Relaxed structures from a DFT study of Ti(cyclo[CCHCHCHCH])Cl3 adsorbed on Si-terminated C54-TiSi2(111)

They can include metastable forms and reference structures, such as a clean host or a free molecule. Learned potentials proposed many of the starting structures, and made any amorphous part.

A slab (C5Cl3H4Si48Ti25), relaxed in rev-vdW-DF2 with the first 30 atoms held:
85
Lattice="11.8869 0 0 -3.2621 11.4608 0 0 0 25" pbc="T T F"
Si 0.07 2.651 6
Si 6.014 2.651 6
Si 2.945 6.471 6
Si 8.889 6.471 6
Si -0.123 10.292 6
Si 5.82 10.292 6
Si 3.042 1.896 6.934
Si 8.986 1.896 6.934
Si -0.026 5.716 6.934
Si 5.917 5.716 6.934
Si 2.849 9.536 6.934
Si 8.792 9.536 6.934
Ti 5.072 0.384 7.256
Ti 11.016 0.384 7.256
Ti 2.004 4.204 7.256
Ti 7.947 4.204 7.256
Ti -1.065 8.024 7.256
Ti 4.879 8.024 7.256
Ti -0.968 3.448 8.19
Ti 4.975 3.448 8.19
Ti 1.907 7.269 8.19
Ti 7.85 7.269 8.19
Ti -1.162 11.089 8.19
Ti 4.782 11.089 8.19
Si 1.062 1.936 8.512
Si 7.005 1.936 8.512
Si 3.937 5.757 8.512
Si 9.88 5.757 8.512
Si 0.868 9.577 8.512
Si 6.812 9.577 8.512
Si 9.93 1.192 9.448
Si 6.884 5.024 9.445
Si 3.803 8.845 9.448
Si -2.165 8.872 9.441
Si 3.998 1.21 9.451
Si 0.93 5.037 9.471
Si 8.864 3.43 9.709
Si -0.199 7.296 9.694
Si 5.803 7.265 9.735
Si 2.733 11.093 9.722
Si 8.665 11.107 9.728
Si 2.918 3.457 9.753
Si 5.912 2.681 10.538
Si 8.751 6.524 10.517
Si -0.237 10.331 10.524
Si -0.036 2.735 10.572
Si 2.872 6.533 10.616
Si 5.693 10.323 10.55
Ti 1.992 1.171 11.121
Ti 7.947 1.173 11.122
Ti -1.127 5.003 11.062
Ti 4.887 4.971 11.084
Ti 1.808 8.839 11.079
Ti 7.739 8.803 11.14
Ti 4.972 0.447 11.885
Ti 10.883 0.404 11.911
Ti 7.838 4.245 11.875
Ti 4.72 8.066 11.895
Ti 1.878 4.241 11.981
Ti -1.137 8.046 11.988
Si 0.839 6.509 12.091
Si 3.847 2.72 12.213
Si 9.857 2.746 12.207
Si -2.307 10.342 12.226
Si 6.661 6.529 12.27
Si 3.628 10.371 12.276
Si 0.336 2.345 12.901
Si 6.17 2.612 12.906
Si 8.986 6.426 12.857
Si 5.959 10.222 12.916
Si -0.003 10.344 12.874
Si 3.481 6.153 13.063
C 0.909 3.604 14.234
Cl 0.082 7.46 14.349
H -1.024 4.734 14.467
C -0.119 4.351 14.934
Ti 1.817 5.659 14.971
H 2.806 2.724 15.054
Cl 4.276 5.253 15.112
C 1.889 3.277 15.242
C 0.238 4.476 16.286
C 1.494 3.828 16.475
Cl 2.082 7.04 16.751
H -0.312 5.027 17.046
H 2.066 3.802 17.4

A slab (C5Cl3H4Si48Ti25), relaxed in rev-vdW-DF2 with the first 30 atoms held:
85
Lattice="11.8869 0 0 -3.2621 11.4608 0 0 0 25" pbc="T T F"
Si 0.07 2.651 6
Si 6.014 2.651 6
Si 2.945 6.471 6
Si 8.889 6.471 6
Si -0.123 10.292 6
Si 5.82 10.292 6
Si 3.042 1.896 6.934
Si 8.986 1.896 6.934
Si -0.026 5.716 6.934
Si 5.917 5.716 6.934
Si 2.849 9.536 6.934
Si 8.792 9.536 6.934
Ti 5.072 0.384 7.256
Ti 11.016 0.384 7.256
Ti 2.004 4.204 7.256
Ti 7.947 4.204 7.256
Ti -1.065 8.024 7.256
Ti 4.879 8.024 7.256
Ti -0.968 3.448 8.19
Ti 4.975 3.448 8.19
Ti 1.907 7.269 8.19
Ti 7.85 7.269 8.19
Ti -1.162 11.089 8.19
Ti 4.782 11.089 8.19
Si 1.062 1.936 8.512
Si 7.005 1.936 8.512
Si 3.937 5.757 8.512
Si 9.88 5.757 8.512
Si 0.868 9.577 8.512
Si 6.812 9.577 8.512
Si -2.141 8.851 9.444
Si 3.976 1.217 9.451
Si 9.944 1.21 9.459
Si 0.93 5.031 9.457
Si 6.877 5.025 9.462
Si 3.803 8.859 9.463
Si 2.922 3.461 9.735
Si 8.872 3.451 9.73
Si -0.148 7.268 9.716
Si 5.797 7.271 9.736
Si 2.695 11.11 9.742
Si 8.681 11.096 9.721
Si -0.045 2.706 10.545
Si 5.887 2.69 10.517
Si 2.824 6.52 10.549
Si 8.765 6.517 10.546
Si 5.743 10.356 10.545
Si -0.257 10.36 10.586
Ti 1.989 1.19 11.098
Ti 7.947 1.188 11.138
Ti -1.076 5 11.123
Ti 4.867 4.997 11.13
Ti 1.788 8.831 11.136
Ti 7.771 8.832 11.133
Ti 10.919 0.415 11.904
Ti 1.854 4.266 11.9
Ti 7.842 4.267 11.891
Ti -1.221 8.053 11.863
Ti 4.757 8.062 11.908
Ti 4.911 0.369 12.057
Si 3.691 10.357 12.13
Si 0.759 6.565 12.238
Si 3.795 2.736 12.281
Si 9.783 2.725 12.259
Si 6.713 6.559 12.255
Si -2.147 10.402 12.261
Si 0.237 2.571 12.908
Si 6.105 2.707 12.853
Si 3.09 6.413 12.914
Si 9.047 6.405 12.916
Si 5.993 10.213 12.915
Si 0.12 9.941 13.103
Cl 5.807 0.357 14.712
C 0.156 9.544 14.944
H 2.277 8.91 15.33
Cl 2.531 1.493 15.605
H -1.894 10.168 15.603
C 1.296 9.162 15.731
C -0.898 9.821 15.872
Ti 0.779 11.397 16.16
C 0.944 9.213 17.099
C -0.409 9.632 17.189
H 1.606 9.023 17.94
Cl 4.913 0.69 18.07
H -0.957 9.816 18.111

A slab (C5Cl3H4Si48Ti25), relaxed in rev-vdW-DF2 with the first 30 atoms held:
85
Lattice="11.8869 0 0 -3.2621 11.4608 0 0 0 25" pbc="T T F"
Si 0.07 2.651 6
Si 6.014 2.651 6
Si 2.945 6.471 6
Si 8.889 6.471 6
Si -0.123 10.292 6
Si 5.82 10.292 6
Si 3.042 1.896 6.934
Si 8.986 1.896 6.934
Si -0.026 5.716 6.934
Si 5.917 5.716 6.934
Si 2.849 9.536 6.934
Si 8.792 9.536 6.934
Ti 5.072 0.384 7.256
Ti 11.016 0.384 7.256
Ti 2.004 4.204 7.256
Ti 7.947 4.204 7.256
Ti -1.065 8.024 7.256
Ti 4.879 8.024 7.256
Ti -0.968 3.448 8.19
Ti 4.975 3.448 8.19
Ti 1.907 7.269 8.19
Ti 7.85 7.269 8.19
Ti -1.162 11.089 8.19
Ti 4.782 11.089 8.19
Si 1.062 1.936 8.512
Si 7.005 1.936 8.512
Si 3.937 5.757 8.512
Si 9.88 5.757 8.512
Si 0.868 9.577 8.512
Si 6.812 9.577 8.512
Si 3.793 8.862 9.445
Si 3.991 1.215 9.454
Si 9.934 1.216 9.464
Si 0.922 5.036 9.458
Si 6.857 5.039 9.476
Si -2.15 8.849 9.468
Si 2.92 3.463 9.738
Si 8.847 3.47 9.74
Si -0.142 7.28 9.727
Si 2.722 11.095 9.728
Si 8.669 11.099 9.742
Si 5.782 7.285 9.752
Si -0.03 2.72 10.545
Si 5.883 2.711 10.506
Si 2.834 6.525 10.533
Si 8.763 6.507 10.45
Si -0.241 10.344 10.541
Si 5.692 10.333 10.534
Ti 1.99 1.183 11.128
Ti 7.92 1.184 11.134
Ti -1.082 5.02 11.145
Ti 1.798 8.826 11.112
Ti 4.88 5.017 11.161
Ti 7.72 8.786 11.201
Ti 4.903 0.446 11.885
Ti 10.886 0.443 11.905
Ti 1.846 4.276 11.897
Ti -1.164 8.128 11.874
Ti 4.7 8.107 11.886
Ti 7.818 4.269 12.008
Si 9.786 2.73 12.162
Si 3.775 2.754 12.27
Si 0.731 6.577 12.271
Si -2.334 10.383 12.266
Si 3.594 10.399 12.262
Si 6.55 6.515 12.708
Si 8.943 6.586 12.739
Si 6.098 2.571 12.834
Si 0.209 2.595 12.915
Si 3.058 6.434 12.892
Si 0.011 10.26 12.907
Si 5.931 10.278 12.885
C 6.168 6.649 14.575
Cl 8.226 4.038 14.756
H 5.141 4.684 14.933
C 5.489 5.635 15.335
H 7.034 8.596 15.264
C 6.48 7.69 15.501
Cl 9.479 7.103 16.091
Ti 7.67 5.783 16.178
C 5.38 6.057 16.681
C 6.009 7.326 16.789
H 4.946 5.488 17.499
H 6.142 7.896 17.706
Cl 7.835 4.765 18.147

A slab (C5Cl3H4Si48Ti25), relaxed in rev-vdW-DF2 with the first 30 atoms held:
85
Lattice="11.8869 0 0 -3.2621 11.4608 0 0 0 25" pbc="T T F"
Si 0.07 2.651 6
Si 6.014 2.651 6
Si 2.945 6.471 6
Si 8.889 6.471 6
Si -0.123 10.292 6
Si 5.82 10.292 6
Si 3.042 1.896 6.934
Si 8.986 1.896 6.934
Si -0.026 5.716 6.934
Si 5.917 5.716 6.934
Si 2.849 9.536 6.934
Si 8.792 9.536 6.934
Ti 5.072 0.384 7.256
Ti 11.016 0.384 7.256
Ti 2.004 4.204 7.256
Ti 7.947 4.204 7.256
Ti -1.065 8.024 7.256
Ti 4.879 8.024 7.256
Ti -0.968 3.448 8.19
Ti 4.975 3.448 8.19
Ti 1.907 7.269 8.19
Ti 7.85 7.269 8.19
Ti -1.162 11.089 8.19
Ti 4.782 11.089 8.19
Si 1.062 1.936 8.512
Si 7.005 1.936 8.512
Si 3.937 5.757 8.512
Si 9.88 5.757 8.512
Si 0.868 9.577 8.512
Si 6.812 9.577 8.512
Si 9.94 1.21 9.444
Si 3.996 1.218 9.463
Si 0.907 5.037 9.451
Si 6.876 5.03 9.459
Si 3.808 8.845 9.463
Si -2.139 8.851 9.457
Si 2.888 3.47 9.742
Si 8.875 3.456 9.721
Si -0.147 7.281 9.735
Si 5.804 7.271 9.73
Si 2.729 11.091 9.736
Si 8.67 11.088 9.716
Si 5.937 2.715 10.545
Si 2.818 6.511 10.517
Si 8.773 6.527 10.545
Si -0.245 10.341 10.549
Si 5.697 10.337 10.546
Si -0.064 2.719 10.586
Ti 1.982 1.19 11.136
Ti 7.964 1.192 11.133
Ti -1.08 5.01 11.098
Ti 4.879 5.008 11.138
Ti 1.798 8.817 11.13
Ti 7.743 8.82 11.123
Ti 4.951 0.422 11.908
Ti 10.859 0.413 11.863
Ti 7.85 4.236 11.904
Ti -1.214 8.086 11.9
Ti 4.773 8.088 11.892
Si 3.884 2.716 12.131
Ti 1.842 4.19 12.057
Si -2.309 10.385 12.238
Si 9.934 2.761 12.262
Si 6.714 6.546 12.259
Si 0.726 6.556 12.281
Si 3.644 10.38 12.255
Si 6.187 2.573 12.915
Si 9.055 6.391 12.908
Si 3.036 6.528 12.853
Si 0.022 10.233 12.914
Si 5.978 10.226 12.916
Si 0.314 2.3 13.103
Cl 2.738 4.179 14.712
C 0.354 1.9 14.944
H 2.476 1.271 15.323
H 10.19 2.518 15.608
Cl -0.541 5.306 15.608
C 1.496 1.52 15.726
C 11.187 2.173 15.874
Ti 0.974 3.753 16.161
C 1.147 1.567 17.096
C -0.207 1.982 17.19
H 1.812 1.378 17.935
H 11.133 2.163 18.113
Cl 1.844 4.505 18.072

A slab (C5Cl3H4Si48Ti25), relaxed in rev-vdW-DF2 with the first 30 atoms held:
85
Lattice="11.8869 0 0 -3.2621 11.4608 0 0 0 25" pbc="T T F"
Si 0.07 2.651 6
Si 6.014 2.651 6
Si 2.945 6.471 6
Si 8.889 6.471 6
Si -0.123 10.292 6
Si 5.82 10.292 6
Si 3.042 1.896 6.934
Si 8.986 1.896 6.934
Si -0.026 5.716 6.934
Si 5.917 5.716 6.934
Si 2.849 9.536 6.934
Si 8.792 9.536 6.934
Ti 5.072 0.384 7.256
Ti 11.016 0.384 7.256
Ti 2.004 4.204 7.256
Ti 7.947 4.204 7.256
Ti -1.065 8.024 7.256
Ti 4.879 8.024 7.256
Ti -0.968 3.448 8.19
Ti 4.975 3.448 8.19
Ti 1.907 7.269 8.19
Ti 7.85 7.269 8.19
Ti -1.162 11.089 8.19
Ti 4.782 11.089 8.19
Si 1.062 1.936 8.512
Si 7.005 1.936 8.512
Si 3.937 5.757 8.512
Si 9.88 5.757 8.512
Si 0.868 9.577 8.512
Si 6.812 9.577 8.512
Si 3.786 8.862 9.444
Si 3.992 1.213 9.453
Si 9.937 1.214 9.461
Si 0.924 5.042 9.452
Si 6.841 5.036 9.472
Si -2.155 8.853 9.466
Si 2.921 3.462 9.739
Si 8.832 3.46 9.712
Si -0.155 7.294 9.749
Si 2.724 11.094 9.724
Si 8.673 11.099 9.742
Si 5.778 7.29 9.75
Si 8.75 6.494 10.43
Si -0.013 2.72 10.544
Si 5.879 2.705 10.517
Si -0.25 10.335 10.54
Si 5.699 10.331 10.53
Si 2.841 6.528 10.551
Ti 1.992 1.183 11.125
Ti 7.92 1.188 11.12
Ti -1.081 5.016 11.111
Ti 1.796 8.83 11.121
Ti 4.885 5.016 11.18
Ti 7.736 8.787 11.185
Ti 10.885 0.438 11.9
Ti 4.919 0.463 11.873
Ti 1.853 4.268 11.901
Ti 4.696 8.111 11.882
Ti 7.81 4.228 11.998
Ti -1.145 8.134 12
Si 9.816 2.73 12.11
Si 0.771 6.558 12.219
Si 3.775 2.748 12.271
Si -2.329 10.396 12.271
Si 3.586 10.406 12.27
Si 6.557 6.544 12.661
Si 8.989 6.47 12.688
Si 0.22 2.583 12.918
Si 6.088 2.587 12.86
Si 3.093 6.407 12.917
Si 0.018 10.339 12.9
Si 5.917 10.287 12.878
C 6.68 6.875 14.544
Cl 8.561 3.94 14.626
H 7.728 8.864 14.604
Cl -1.305 7.732 14.754
C 7.345 7.999 15.143
Ti 8.771 6.171 15.379
H 5.979 4.972 15.496
C 6.438 5.952 15.61
C 7.499 7.766 16.53
C 6.943 6.492 16.82
Cl 10 5.575 17.167
H 8.011 8.415 17.237
H 6.941 6.003 17.791
